Relaxed surfaces of Nb2NiFeSi2 (Pmc21)

Miller indices refer to the conventional cell with roughly a = 3.6 Å, b = 7.0 Å, c = 6.2 Å. A slab's termination, or an adsorbate's site, needn't be the most stable one. Unless it was free, the lattice is the bulk crystal's, which may come from another functional.

A (102) slab (12 Fe, 24 Nb, 12 Ni and 24 Si atoms, net moment 1.1 μB), relaxed in r2SCAN with the first 24 atoms held:
72
Lattice="7.1184 0 0 0 9.6031 0 0 0 28.0718" pbc="T T F"
Si 4.473 1.819 12.142
Si 2.646 6.621 12.142
Nb 3.055 4.024 12.369
Nb 4.063 8.825 12.369
Ni 2.226 1.292 12.751
Ni 4.893 6.093 12.751
Fe 5.807 3.547 12.92
Fe 1.311 8.348 12.92
Nb 6.592 0.781 13.341
Nb 0.526 5.582 13.341
Si 0.928 2.998 13.554
Si 6.19 7.799 13.554
Si 4.473 4.563 14.518
Si 2.646 9.365 14.518
Nb 4.063 1.966 14.745
Nb 3.055 6.768 14.745
Ni 2.226 4.036 15.127
Ni 4.893 8.838 15.127
Fe 1.311 1.489 15.296
Fe 5.807 6.291 15.296
Nb 6.592 3.525 15.717
Nb 0.526 8.327 15.717
Si 6.19 0.941 15.93
Si 0.928 5.742 15.93
Si 2.704 0.964 7.318
Si 4.414 5.765 7.318
Nb 3.963 3.25 7.743
Nb 3.155 8.051 7.743
Ni 4.887 0.514 8.105
Fe 1.361 2.796 8.134
Ni 2.231 5.316 8.105
Fe 5.757 7.598 8.134
Nb 0.51 0.136 8.643
Si 6.195 2.33 8.622
Nb 6.609 4.938 8.643
Si 0.924 7.132 8.622
Si 2.635 3.854 9.827
Si 4.484 8.655 9.827
Nb 3.055 1.268 9.986
Nb 4.063 6.069 9.986
Ni 4.908 3.313 10.358
Ni 2.21 8.114 10.358
Fe 5.836 0.816 10.533
Fe 1.282 5.618 10.533
Nb 0.491 2.812 10.941
Nb 6.627 7.614 10.941
Si 0.948 0.236 11.19
Si 6.171 5.038 11.19
Si 2.636 2.533 16.88
Si 4.482 7.335 16.88
Nb 4.037 4.745 17.147
Nb 3.081 9.547 17.147
Ni 4.872 1.944 17.484
Ni 2.246 6.745 17.484
Fe 1.307 4.295 17.796
Fe 5.812 9.096 17.796
Nb 0.545 1.484 18.059
Nb 6.573 6.286 18.059
Si 6.135 3.652 18.248
Si 0.983 8.454 18.248
Nb 3.052 2.604 19.441
Nb 4.066 7.405 19.441
Si 4.349 0.366 19.555
Si 2.769 5.167 19.555
Ni 4.966 4.696 19.82
Ni 2.153 9.497 19.82
Fe 5.791 2.117 20
Fe 1.328 6.919 20
Nb 0.501 4.146 20.257
Nb 6.618 8.947 20.257
Si 0.927 1.603 20.72
Si 6.192 6.405 20.72

A (121) slab (20 Fe, 40 Nb, 20 Ni and 40 Si atoms), relaxed in r2SCAN with the first 36 atoms held:
120
Lattice="10.1675 0 0 4.9837 13.5603 0 0 0 25.4497" pbc="T T F"
Si 1.852 2.018 10.932
Si 3.131 5.421 10.9
Si 9.428 8.799 10.932
Si 10.707 12.201 10.9
Fe 5.362 4.799 10.991
Fe 12.937 11.579 10.991
Ni 6.017 2.414 12.102
Ni 3.426 9.194 12.102
Si 8.222 1.812 12.23
Si 9.521 5.223 12.18
Si 5.63 8.592 12.23
Si 6.929 12.003 12.18
Nb 7.207 6.506 12.448
Nb 14.783 13.287 12.448
Nb 3.435 3.387 12.54
Nb 11.011 10.167 12.54
Ni 11.726 5.567 12.69
Ni 9.134 12.347 12.69
Fe 2.214 0.682 12.79
Fe 9.79 7.462 12.79
Nb 10.536 2.922 12.929
Nb 7.944 9.702 12.929
Nb 4.141 6.57 13.051
Nb 11.716 13.35 13.051
Si 4.444 1.066 13.288
Fe 7.954 3.846 13.347
Si 5.723 4.469 13.256
Si 12.02 7.846 13.288
Fe 5.362 10.626 13.347
Si 13.299 11.249 13.256
Ni 8.609 1.462 14.458
Si 1.946 4.27 14.536
Ni 6.017 8.242 14.458
Si 9.521 11.05 14.536
Si 0.646 0.86 14.586
Si 8.222 7.64 14.586
Si 7 0.31 7.416
Si 3.15 3.583 7.432
Si 4.408 7.09 7.416
Si 10.726 10.363 7.432
Ni 11.145 4.257 7.636
Ni 8.553 11.037 7.636
Nb 4.738 1.582 7.927
Nb 12.314 8.362 7.927
Fe 7.154 2.628 8.029
Nb 8.388 5.271 7.98
Fe 4.562 9.408 8.029
Nb 5.796 12.051 7.98
Ni 9.134 0.651 8.058
Ni 6.542 7.431 8.058
Si 9.456 2.914 8.308
Nb 5.404 4.791 8.321
Si 6.864 9.694 8.308
Nb 12.98 11.571 8.321
Nb 1.576 1.661 8.387
Si 10.666 6.382 8.388
Nb 9.151 8.441 8.387
Si 8.074 13.162 8.388
Fe 2.814 5.741 8.511
Fe 10.389 12.521 8.511
Ni 3.408 3.382 9.757
Ni 10.984 10.162 9.757
Si 6.937 6.183 9.876
Si 14.512 12.963 9.876
Si 5.625 2.77 9.956
Si 13.2 9.55 9.956
Nb 7.195 0.668 10.089
Nb 10.988 4.35 10.145
Nb 4.604 7.448 10.089
Nb 8.396 11.131 10.145
Ni 9.152 6.526 10.339
Ni 6.56 13.307 10.339
Fe 9.774 1.686 10.376
Fe 7.182 8.466 10.376
Nb 8.009 3.859 10.506
Nb 5.417 10.639 10.506
Nb 4.131 0.708 10.648
Nb 11.707 7.488 10.648
Nb 9.802 5.579 14.832
Nb 7.21 12.359 14.832
Nb 5.977 2.443 14.942
Nb 13.553 9.224 14.942
Ni 4.156 4.591 15.054
Ni 11.731 11.371 15.054
Fe 12.365 6.517 15.212
Fe 9.773 13.297 15.212
Nb 2.986 1.969 15.316
Nb 10.562 8.749 15.316
Nb 6.74 5.621 15.422
Nb 14.315 12.401 15.422
Si 8.315 3.494 15.532
Si 5.723 10.274 15.532
Si 7.055 0.099 15.572
Si 4.463 6.879 15.572
Fe 10.574 2.886 15.8
Fe 7.982 9.666 15.8
Ni 0.988 0.545 16.895
Ni 8.564 7.325 16.895
Si 4.545 3.431 17.073
Nb 2.152 4.563 17.081
Si 10.786 6.662 17.098
Si 12.121 10.211 17.073
Nb 9.727 11.343 17.081
Si 8.194 13.442 17.098
Nb 8.543 1.48 17.201
Nb 5.951 8.26 17.201
Ni 6.782 3.638 17.339
Ni 4.19 10.418 17.339
Nb 5.526 1.044 17.39
Nb 2.934 7.825 17.39
Nb 9.221 4.608 17.597
Fe 4.787 5.727 17.58
Nb 6.629 11.389 17.597
Fe 12.363 12.507 17.58
Fe 2.805 2.055 17.923
Fe 10.38 8.835 17.923
Si 7.063 5.939 18.057
Si 14.639 12.719 18.057
Si 10.746 2.614 18.166
Si 8.154 9.394 18.166

A (011) slab (12 Fe, 24 Nb, 12 Ni and 24 Si atoms), relaxed in r2SCAN with the first 24 atoms held:
72
Lattice="7.26 0 0 0 9.4965 0 0 0 27.4747" pbc="T T F"
Si 1.815 5.771 12.102
Si 5.445 5.771 12.102
Nb 0 7.716 12.107
Nb 3.63 7.716 12.107
Nb 1.815 3.139 12.335
Nb 5.445 3.139 12.335
Ni 0 1.057 12.753
Ni 3.63 1.057 12.753
Si 1.815 9.243 13.229
Si 5.445 9.243 13.229
Ni 0 5.136 13.343
Ni 3.63 5.136 13.343
Fe 1.815 7.01 14.083
Fe 5.445 7.01 14.083
Si 0 2.919 14.226
Si 3.63 2.919 14.226
Fe 1.815 1.559 14.703
Fe 5.445 1.559 14.703
Nb 0 9.007 15.159
Nb 3.63 9.007 15.159
Nb 1.815 4.464 15.358
Nb 5.445 4.464 15.358
Si 0 6.369 15.373
Si 3.63 6.369 15.373
Si 1.815 1.441 7.334
Si 5.445 1.441 7.334
Nb 0 3.464 7.619
Nb 3.63 3.464 7.619
Nb 1.815 8.308 7.764
Nb 5.445 8.308 7.764
Ni 0 6.514 8.167
Ni 3.63 6.514 8.167
Si 1.815 5.195 8.301
Si 5.445 5.195 8.301
Ni 0 0.979 8.669
Ni 3.63 0.979 8.669
Fe 1.815 2.862 9.316
Fe 5.445 2.862 9.316
Si 0 8.329 9.57
Si 3.63 8.329 9.57
Fe 1.815 6.915 10
Fe 5.445 6.915 10
Nb 0 4.891 10.392
Nb 3.63 4.891 10.392
Nb 1.815 0.34 10.652
Nb 5.445 0.34 10.652
Si 0 2.243 10.664
Si 3.63 2.243 10.664
Si 1.815 0.438 16.821
Si 5.445 0.438 16.821
Nb 0 2.379 16.822
Nb 3.63 2.379 16.822
Nb 1.815 7.297 17.072
Nb 5.445 7.297 17.072
Ni 0 5.233 17.444
Ni 3.63 5.233 17.444
Si 1.815 3.911 17.918
Si 5.445 3.911 17.918
Ni 0 9.288 18.022
Ni 3.63 9.288 18.022
Fe 1.815 1.659 18.845
Fe 5.445 1.659 18.845
Si 0 7.019 19.039
Si 3.63 7.019 19.039
Fe 1.815 5.652 19.431
Fe 5.445 5.652 19.431
Nb 0 3.668 19.712
Nb 3.63 3.668 19.712
Nb 1.815 8.67 19.865
Nb 5.445 8.67 19.865
Si 0 1.04 20.167
Si 3.63 1.04 20.167

A (010) slab (8 Fe, 16 Nb, 8 Ni and 16 Si atoms), relaxed in r2SCAN:
48
Lattice="6.2858 0 0 0 7.26 0 0 0 28.0091" pbc="T T F"
Si 1.349 0 7.604
Nb 3.214 1.815 7.563
Si 1.349 3.63 7.604
Nb 3.214 5.445 7.563
Ni 5.4 0 8.3
Ni 5.4 3.63 8.3
Fe 0.901 1.815 9.006
Fe 0.901 5.445 9.006
Si 4.902 1.815 9.524
Si 4.902 5.445 9.524
Nb 2.996 0 9.852
Nb 2.996 3.63 9.852
Nb 6.148 0 11.005
Nb 6.148 3.63 11.005
Si 1.721 1.815 11.355
Si 1.721 5.445 11.355
Fe 4.022 1.815 11.75
Fe 4.022 5.445 11.75
Ni 2.22 0 12.669
Ni 2.22 3.63 12.669
Si 4.546 0 13.099
Si 4.546 3.63 13.099
Nb 0.144 1.815 13.483
Nb 0.144 5.445 13.483
Nb 3.287 1.815 14.526
Nb 3.287 5.445 14.526
Si 1.403 0 14.91
Si 1.403 3.63 14.91
Ni 5.362 0 15.34
Ni 5.362 3.63 15.34
Fe 0.879 1.815 16.259
Fe 0.879 5.445 16.259
Si 4.864 1.815 16.654
Si 4.864 5.445 16.654
Nb 3.005 0 17.004
Nb 3.005 3.63 17.004
Nb 6.139 0 18.157
Nb 6.139 3.63 18.157
Si 1.759 1.815 18.485
Si 1.759 5.445 18.485
Fe 4.044 1.815 19.003
Fe 4.044 5.445 19.003
Ni 2.257 0 19.709
Ni 2.257 3.63 19.709
Si 4.492 0 20.405
Nb 0.071 1.815 20.446
Si 4.492 3.63 20.405
Nb 0.071 5.445 20.446

A (120) slab (12 Fe, 24 Nb, 12 Ni and 24 Si atoms, net moment 2.5 μB), relaxed in r2SCAN:
72
Lattice="6.2858 0 0 0 10.1675 0 0 0 29.3593" pbc="T T F"
Fe 0.823 7.929 7.496
Si 1.392 5.682 7.636
Si 4.779 8.211 7.611
Nb 6.092 0.306 7.754
Nb 0.153 3.484 8.143
Ni 5.407 6.033 8.073
Ni 2.116 1.673 8.681
Nb 3.236 4.218 8.746
Si 4.439 1.976 8.809
Si 1.839 9.57 8.905
Nb 3.005 7.169 9.214
Fe 4.076 9.868 9.192
Nb 6.18 7.978 9.941
Fe 0.869 5.362 9.953
Si 4.868 5.64 10.21
Si 1.426 3.161 10.334
Nb 0.106 0.837 10.444
Ni 5.363 3.422 10.57
Ni 2.234 9.169 11.14
Nb 3.308 1.569 11.204
Si 1.72 6.96 11.531
Si 4.56 9.43 11.469
Nb 3.036 4.651 11.788
Fe 4.02 7.222 11.787
Fe 0.881 2.759 12.511
Nb 6.173 5.346 12.509
Si 1.421 0.534 12.756
Si 4.864 3.043 12.764
Ni 5.364 0.83 13.074
Nb 0.139 8.42 13.052
Ni 2.219 6.554 13.737
Nb 3.282 9.121 13.755
Si 4.554 6.821 14.01
Si 1.722 4.349 14.096
Nb 3.007 2.022 14.292
Fe 4.023 4.598 14.377
Fe 0.88 0.186 14.983
Nb 6.15 2.761 15.067
Si 4.865 0.434 15.264
Si 1.411 8.13 15.35
Nb 0.139 5.83 15.604
Ni 5.362 8.397 15.622
Ni 2.221 3.953 16.285
Nb 3.282 6.531 16.307
Si 1.721 1.741 16.595
Si 4.564 4.25 16.603
Fe 4.024 2.025 16.848
Nb 3.03 9.605 16.85
Nb 6.179 0.132 17.572
Fe 0.877 7.73 17.572
Si 4.863 7.991 17.828
Si 1.417 5.521 17.89
Nb 0.165 3.215 18.156
Ni 5.377 5.782 18.219
Ni 2.22 1.362 18.789
Nb 3.249 3.946 18.916
Si 4.569 1.622 19.025
Si 1.725 9.311 19.149
Nb 3.037 6.973 19.418
Fe 4.012 9.589 19.406
Nb 6.148 7.782 20.146
Fe 0.933 5.083 20.168
Si 4.982 5.381 20.455
Nb 0.093 0.565 20.613
Si 1.296 2.808 20.55
Ni 5.258 3.111 20.678
Nb 3.296 1.3 21.217
Ni 2.264 8.918 21.287
Nb 2.949 4.478 21.605
Si 1.636 6.74 21.748
Si 4.535 9.269 21.723
Fe 3.966 7.023 21.863
